Relaxed crystal structures

KAgCd3S4 (Cm), relaxed in r2SCAN:
{"group": "Cm", "cell": {"a": 13.952, "b": 4.141, "c": 10.82, "beta": 132.63}, "sites": [["K", "2a", 0, 0.5, 0], ["Ag", "2a", 0.1518, 0, 0.8542], ["Cd", "2a", 0.3159, 0, 0.5027], ["Cd", "2a", 0.857, 0, 0.2304], ["Cd", "2a", 0.6946, 0, 0.6443], ["S", "2a", 0.2465, 0, 0.2223], ["S", "2a", 0.1019, 0, 0.4632], ["S", "2a", 0.794, 0, 0.9426], ["S", "2a", 0.9132, 0, 0.6894]]}

K2Ag3Au3S4 (P-3m1), relaxed in r2SCAN:
{"group": "P-3m1", "cell": {"a": 5.91, "c": 10.742}, "sites": [["K", "2c", 0, 0, 0.2363], ["Au", "3e", 0.5, 0, 0], ["Ag", "3f", 0.5, 0, 0.5], ["S", "2d", "1/3", "2/3", 0.1504], ["S", "2d", "1/3", "2/3", 0.6555]]}

KAgAu2S2 (P-3m1), relaxed in r2SCAN:
{"group": "P-3m1", "cell": {"a": 5.959, "c": 15.813}, "sites": [["K", "2c", 0, 0, 0.1773], ["K", "1b", 0, 0, 0.5], ["Ag", "3e", 0.5, 0, 0], ["Au", "6i", 0.4999, 0.5001, 0.335], ["S", "2d", "1/3", "2/3", 0.1046], ["S", "2d", "1/3", "2/3", 0.7658], ["S", "2d", "1/3", "2/3", 0.436]]}

KTaS3 (Cmc21), relaxed in r2SCAN:
{"group": "Cmc2_1", "cell": {"a": 7.029, "b": 12.141, "c": 5.991}, "sites": [["K", "4a", 0, 0.3423, 0.244], ["Ta", "4a", 0, 0.0274, 0.0248], ["S", "4a", 0, 0.8467, 0.2203], ["S", "8b", 0.2416, 0.0882, 0.2471]]}
